Relaxed structures from a DFT study of P at the Σ5 (001) twist grain boundary in fcc Rh

They can include metastable forms and reference structures, such as a clean host or a free molecule. Learned potentials proposed many of the starting structures, and made any amorphous part.

A periodic cell (PRh150), relaxed in r2SCAN with the first 20 atoms held:
151
Lattice="6.0093 6.0093 0 -6.0093 6.0093 0 -1.7949 2.9904 29.013" pbc="T T T"
Rh 1.199 3.612 0.053
Rh 1.199 9.621 0.053
Rh -1.803 6.61 1.849
Rh 4.206 6.611 1.849
Rh 0.623 1.818 2.097
Rh -0.586 4.186 2.097
Rh -4.228 5.393 2.096
Rh 1.781 5.392 2.096
Rh 0.623 7.827 2.097
Rh -3.02 9.035 2.098
Rh 2.989 9.035 2.098
Rh -0.586 10.195 2.097
Rh -1.814 4.178 28.816
Rh -4.18 5.386 28.814
Rh -3.021 7.82 28.818
Rh 2.988 7.82 28.818
Rh -5.389 9.029 28.817
Rh 0.62 9.029 28.817
Rh -1.814 10.187 28.816
Rh -4.18 11.394 28.814
Rh -1.219 2.378 3.903
Rh 1.19 3.598 3.944
Rh -2.415 4.809 3.906
Rh 3.596 4.812 3.907
Rh -0.029 6.003 3.906
Rh -3.608 7.196 3.907
Rh 2.4 7.197 3.907
Rh -1.22 8.389 3.904
Rh 1.189 9.606 3.946
Rh -0.027 12.012 3.906
Rh 0.57 1.777 5.81
Rh -0.635 4.19 5.809
Rh -4.232 5.396 5.816
Rh 1.778 5.396 5.814
Rh -1.83 6.588 5.813
Rh 4.179 6.591 5.813
Rh 0.571 7.783 5.81
Rh -3.025 8.99 5.81
Rh 2.985 8.992 5.811
Rh -0.637 10.197 5.81
Rh -1.237 2.377 7.701
Rh 1.154 3.578 7.706
Rh -2.445 4.775 7.705
Rh -0.038 5.979 7.706
Rh -3.641 7.189 7.702
Rh 2.37 7.183 7.709
Rh -1.243 8.38 7.705
Rh 1.158 9.583 7.704
Rh -2.456 10.784 7.701
Rh -0.044 11.994 7.703
Rh -0.648 4.173 9.616
Rh -4.273 5.372 9.58
Rh 1.745 5.362 9.616
Rh -1.856 6.565 9.598
Rh 4.145 6.567 9.594
Rh -5.46 7.783 9.609
Rh 0.563 7.77 9.596
Rh -3.072 8.98 9.608
Rh 2.945 8.986 9.601
Rh -0.657 10.164 9.574
Rh -0.059 11.943 11.437
Rh -1.291 2.355 11.473
Rh 1.134 3.571 11.51
Rh -2.492 4.77 11.474
Rh -0.062 5.977 11.507
Rh -3.669 7.14 11.481
Rh 2.327 7.146 11.5
Rh -1.262 8.386 11.456
Rh 1.147 9.581 11.51
Rh -2.455 10.776 11.5
Rh -1.855 6.613 13.311
Rh 4.155 6.556 13.317
Rh -5.527 7.562 13.331
Rh 0.486 7.808 13.34
Rh -0.913 4.221 13.409
Rh -2.952 8.932 13.372
Rh 2.905 8.887 13.357
Rh -0.645 10.191 13.359
Rh -4.2 5.33 13.617
Rh 1.775 5.513 13.603
P 0.996 3.462 14.234
Rh -1.157 2.423 15.441
Rh -1.128 8.444 15.433
Rh 0.068 4.924 15.732
Rh -2.327 6.022 15.681
Rh -4.678 7.227 15.691
Rh 1.317 7.271 15.653
Rh 2.465 9.684 15.678
Rh 0.081 10.879 15.655
Rh -2.323 12.05 15.697
Rh -3.457 9.679 15.794
Rh -1.733 4.236 17.519
Rh -4.132 5.45 17.535
Rh -0.53 6.695 17.531
Rh -2.894 7.852 17.535
Rh 3.098 7.866 17.502
Rh -5.349 9.04 17.543
Rh 0.672 9.056 17.497
Rh -0.522 12.665 17.507
Rh 1.891 5.484 17.569
Rh -1.673 10.267 17.562
Rh -1.134 2.441 19.42
Rh 0.059 4.845 19.414
Rh -2.327 6.047 19.42
Rh -4.739 7.253 19.421
Rh 1.267 7.263 19.422
Rh -1.123 8.462 19.437
Rh -3.536 9.65 19.418
Rh 2.473 9.644 19.42
Rh 0.085 10.86 19.444
Rh -2.322 12.065 19.427
Rh -1.751 4.233 21.314
Rh -4.145 5.442 21.319
Rh 1.859 5.44 21.313
Rh -0.539 6.64 21.317
Rh -2.946 7.837 21.315
Rh 3.064 7.835 21.316
Rh -5.351 9.05 21.312
Rh 0.662 9.05 21.322
Rh -1.75 10.248 21.314
Rh -0.537 12.654 21.323
Rh 0.05 4.827 23.209
Rh -2.357 6.024 23.21
Rh -4.761 7.24 23.211
Rh 1.244 7.237 23.21
Rh -7.171 8.433 23.207
Rh -1.164 8.434 23.206
Rh -3.562 9.637 23.207
Rh 2.449 9.636 23.211
Rh 0.051 10.839 23.213
Rh -2.36 12.035 23.21
Rh -1.761 4.221 25.102
Rh -4.176 5.429 25.102
Rh -0.568 6.623 25.1
Rh -2.97 7.817 25.099
Rh 3.038 7.818 25.1
Rh -5.385 9.024 25.101
Rh 0.624 9.024 25.101
Rh -1.763 10.23 25.101
Rh -4.176 11.437 25.102
Rh -0.57 12.632 25.098
Rh 0.014 4.824 27.009
Rh -2.371 6.017 27.007
Rh -4.802 7.21 27.006
Rh 1.207 7.21 27.007
Rh -7.19 8.402 27.008
Rh -1.181 8.402 27.008
Rh -3.588 9.617 26.969
Rh 2.421 9.617 26.97
Rh 0.014 10.834 27.008
Rh -2.372 12.026 27.007

A periodic cell (PRh150), relaxed in r2SCAN with the first 20 atoms held:
151
Lattice="6.0093 6.0093 0 -6.0093 6.0093 0 -1.7949 2.9904 29.013" pbc="T T T"
Rh 1.199 3.612 0.053
Rh 1.199 9.621 0.053
Rh -1.803 6.61 1.849
Rh 4.206 6.611 1.849
Rh 0.623 1.818 2.097
Rh -0.586 4.186 2.097
Rh -4.228 5.393 2.096
Rh 1.781 5.392 2.096
Rh 0.623 7.827 2.097
Rh -3.02 9.035 2.098
Rh 2.989 9.035 2.098
Rh -0.586 10.195 2.097
Rh -1.814 4.178 28.816
Rh -4.18 5.386 28.814
Rh -3.021 7.82 28.818
Rh 2.988 7.82 28.818
Rh -5.389 9.029 28.817
Rh 0.62 9.029 28.817
Rh -1.814 10.187 28.816
Rh -4.18 11.394 28.814
Rh -1.191 2.375 3.903
Rh 1.218 3.591 3.944
Rh -2.386 4.806 3.909
Rh 3.624 4.808 3.908
Rh 0.002 5.997 3.907
Rh -3.576 7.191 3.904
Rh 2.431 7.192 3.906
Rh -1.191 8.386 3.903
Rh 1.217 9.601 3.944
Rh 0.004 12.007 3.908
Rh 0.634 1.767 5.812
Rh -0.577 4.179 5.808
Rh -4.173 5.387 5.815
Rh 1.838 5.388 5.815
Rh -1.773 6.581 5.812
Rh 4.241 6.58 5.811
Rh 0.63 7.774 5.811
Rh -2.968 8.984 5.811
Rh 3.043 8.981 5.808
Rh -0.58 10.186 5.811
Rh -1.146 2.357 7.701
Rh 1.241 3.567 7.708
Rh -2.36 4.76 7.697
Rh 0.048 5.966 7.706
Rh -3.556 7.177 7.707
Rh 2.455 7.17 7.702
Rh -1.152 8.369 7.704
Rh 1.24 9.571 7.706
Rh -2.365 10.768 7.705
Rh 0.045 11.975 7.702
Rh -0.543 4.163 9.601
Rh -4.143 5.341 9.581
Rh 1.863 5.353 9.61
Rh -1.751 6.543 9.596
Rh 4.263 6.546 9.601
Rh 0.671 7.747 9.597
Rh -5.345 7.758 9.601
Rh -2.953 8.963 9.61
Rh 3.083 8.956 9.576
Rh -0.546 10.163 9.604
Rh 1.324 9.543 11.444
Rh -1.145 2.34 11.477
Rh 1.26 3.551 11.501
Rh -2.34 4.749 11.523
Rh 0.085 5.934 11.516
Rh -3.545 7.11 11.478
Rh 2.477 7.144 11.512
Rh -1.126 8.315 11.456
Rh -2.345 10.757 11.488
Rh 0.099 11.957 11.48
Rh -0.552 4.108 13.343
Rh -5.361 7.771 13.325
Rh 0.681 7.757 13.316
Rh -2.973 8.816 13.325
Rh -0.391 10.109 13.251
Rh -1.681 6.532 13.371
Rh 4.326 6.584 13.357
Rh 3.072 8.94 13.37
Rh -4.129 5.38 13.591
Rh 1.817 5.363 13.59
P -2.107 10.488 14.555
Rh -1.236 2.489 15.425
Rh -1.262 8.411 15.427
Rh -0.097 4.941 15.655
Rh -2.522 6.056 15.68
Rh -4.867 7.25 15.7
Rh 1.128 7.296 15.704
Rh -3.85 9.638 15.671
Rh 2.318 9.681 15.652
Rh -0.028 10.937 15.662
Rh 3.476 6.25 15.753
Rh -1.877 4.269 17.501
Rh -0.693 6.699 17.508
Rh -3.077 7.873 17.52
Rh -5.519 9.077 17.545
Rh 0.521 9.088 17.512
Rh -1.884 10.276 17.528
Rh -0.68 12.722 17.542
Rh -4.285 5.467 17.55
Rh 1.691 5.487 17.56
Rh 2.918 7.933 17.585
Rh -1.283 2.469 19.444
Rh -0.082 4.863 19.422
Rh -2.46 6.073 19.424
Rh -4.876 7.279 19.422
Rh 1.122 7.282 19.427
Rh -1.273 8.48 19.412
Rh -3.671 9.671 19.412
Rh 2.332 9.696 19.448
Rh -0.082 10.877 19.417
Rh -2.472 12.077 19.419
Rh -1.863 4.26 21.322
Rh -4.267 5.464 21.318
Rh 1.745 5.457 21.317
Rh -0.651 6.663 21.318
Rh -3.056 7.856 21.314
Rh 2.947 7.853 21.317
Rh -5.462 9.066 21.314
Rh 0.539 9.068 21.318
Rh -1.865 10.265 21.315
Rh -0.652 12.669 21.323
Rh -0.035 4.842 23.211
Rh -2.445 6.041 23.214
Rh -4.849 7.256 23.21
Rh 1.159 7.252 23.209
Rh -7.259 8.448 23.208
Rh -1.249 8.45 23.208
Rh -3.646 9.649 23.209
Rh 2.36 9.65 23.21
Rh -0.036 10.855 23.212
Rh -2.445 12.047 23.211
Rh -1.821 4.23 25.1
Rh -4.236 5.439 25.103
Rh -0.629 6.632 25.1
Rh -3.031 7.827 25.101
Rh 2.979 7.826 25.1
Rh -5.444 9.036 25.104
Rh 0.566 9.033 25.102
Rh -1.82 10.239 25.101
Rh -4.235 11.448 25.103
Rh -0.629 12.643 25.099
Rh -0.015 4.831 27.009
Rh -2.403 6.021 27.006
Rh -4.834 7.214 27.008
Rh 1.176 7.213 27.008
Rh -7.219 8.407 27.008
Rh -1.209 8.408 27.008
Rh -3.616 9.622 26.97
Rh 2.393 9.62 26.969
Rh -0.014 10.839 27.009
Rh -2.402 12.03 27.006

A slab (PRh150), relaxed in r2SCAN with the first 20 atoms held:
151
Lattice="6.0093 6.0093 0 -6.0093 6.0093 0 0 0 39.71" pbc="T T F"
Rh 0.605 3.029 19.661
Rh -1.831 4.188 19.656
Rh 4.178 4.187 19.656
Rh -4.195 5.39 19.652
Rh 1.814 5.39 19.652
Rh -3.036 7.826 19.664
Rh 2.973 7.825 19.664
Rh 0.605 9.038 19.661
Rh -0.605 6.606 19.913
Rh 5.404 6.606 19.913
Rh -3.582 3.59 21.702
Rh 2.427 3.589 21.702
Rh -1.147 4.804 21.945
Rh -2.357 7.175 21.948
Rh 3.652 7.175 21.948
Rh -1.147 10.813 21.945
Rh 0.012 2.368 21.956
Rh -4.791 6.016 21.954
Rh 1.218 6.016 21.954
Rh 0.012 8.377 21.956
P -0.611 6.61 5.243
Rh 0.002 4.755 6.403
Rh -2.464 5.996 6.405
Rh 1.242 7.223 6.405
Rh -1.224 8.464 6.403
Rh 1.173 1.213 6.5
Rh -1.223 2.383 6.497
Rh 2.393 3.605 6.498
Rh 3.614 5.997 6.5
Rh 2.393 9.614 6.495
Rh 0.001 10.836 6.497
Rh 0.594 2.996 8.33
Rh -1.815 4.203 8.304
Rh 4.193 4.214 8.33
Rh -4.225 5.404 8.329
Rh 1.794 5.408 8.306
Rh -0.611 6.61 8.293
Rh 5.398 6.61 8.325
Rh -3.016 7.812 8.306
Rh 3.002 7.816 8.329
Rh 0.592 9.016 8.304
Rh -1.201 2.41 10.227
Rh 2.393 3.605 10.214
Rh -0.012 4.814 10.203
Rh -2.406 6.01 10.203
Rh 3.589 6.021 10.227
Rh -4.811 7.199 10.227
Rh 1.184 7.21 10.203
Rh -1.21 8.405 10.203
Rh 2.393 9.614 10.215
Rh -0.022 10.809 10.227
Rh 0.587 3.008 12.121
Rh -1.814 4.207 12.125
Rh 4.2 4.202 12.121
Rh -4.213 5.412 12.122
Rh 1.791 5.407 12.124
Rh -0.611 6.61 12.131
Rh 5.398 6.61 12.13
Rh -3.013 7.812 12.124
Rh 2.991 7.808 12.122
Rh 0.591 9.012 12.125
Rh 1.192 1.209 14.025
Rh -1.22 2.402 14.025
Rh 2.393 3.605 14.018
Rh -0.005 4.807 14.024
Rh -2.414 6.003 14.024
Rh 3.595 6.001 14.025
Rh 1.192 7.216 14.024
Rh -1.217 8.413 14.024
Rh 2.393 9.614 14.018
Rh -0.003 10.817 14.025
Rh 0.581 3.001 15.923
Rh -1.807 4.207 15.922
Rh 4.206 4.207 15.922
Rh -4.219 5.418 15.924
Rh 1.791 5.414 15.923
Rh -0.612 6.61 15.92
Rh 5.398 6.61 15.921
Rh -3.013 7.806 15.923
Rh 2.997 7.802 15.924
Rh 0.584 9.011 15.923
Rh 1.179 1.198 17.842
Rh -1.209 2.391 17.84
Rh 2.392 3.603 17.799
Rh -0.014 4.82 17.836
Rh -2.4 6.013 17.838
Rh 3.61 6.013 17.84
Rh 1.179 7.207 17.841
Rh -1.208 8.4 17.839
Rh 2.393 9.613 17.799
Rh -0.014 10.829 17.837
Rh -0.57 0.582 23.81
Rh -1.785 2.991 23.771
Rh 0.644 4.186 23.772
Rh -2.976 5.38 23.771
Rh 3.033 5.38 23.771
Rh -0.57 6.591 23.81
Rh -4.171 7.808 23.774
Rh 1.838 7.808 23.774
Rh -1.785 9.001 23.771
Rh 0.644 10.195 23.772
Rh 0.032 2.394 25.685
Rh -3.574 3.589 25.686
Rh 2.436 3.589 25.686
Rh -1.173 4.783 25.685
Rh -4.769 5.99 25.685
Rh 1.241 5.99 25.685
Rh -2.379 7.196 25.686
Rh 3.63 7.196 25.686
Rh 0.032 8.404 25.685
Rh -1.173 10.792 25.685
Rh -0.569 0.584 27.585
Rh -1.772 2.982 27.581
Rh 0.632 4.195 27.581
Rh -2.968 5.391 27.582
Rh 3.041 5.391 27.582
Rh -0.57 6.593 27.585
Rh -4.181 7.795 27.581
Rh 1.828 7.795 27.581
Rh -1.772 8.991 27.581
Rh 0.632 10.205 27.581
Rh 0.031 2.387 29.493
Rh -3.574 3.589 29.489
Rh 2.435 3.589 29.489
Rh -1.171 4.79 29.493
Rh -4.775 5.992 29.494
Rh 1.234 5.992 29.494
Rh -2.373 7.194 29.494
Rh 3.636 7.194 29.494
Rh 0.031 8.396 29.493
Rh -1.171 10.799 29.493
Rh -0.57 0.584 31.399
Rh -1.772 2.989 31.397
Rh 0.632 4.188 31.397
Rh -2.975 5.391 31.398
Rh 3.035 5.391 31.398
Rh -0.57 6.593 31.399
Rh -4.174 7.795 31.398
Rh 1.835 7.795 31.398
Rh -1.772 8.998 31.397
Rh 0.632 10.198 31.397
Rh 0.031 2.387 33.219
Rh -3.575 3.589 33.22
Rh 2.435 3.589 33.22
Rh -1.171 4.79 33.219
Rh -4.777 5.992 33.219
Rh 1.232 5.992 33.219
Rh -2.372 7.195 33.219
Rh 3.637 7.195 33.219
Rh 0.031 8.396 33.219
Rh -1.171 10.8 33.219
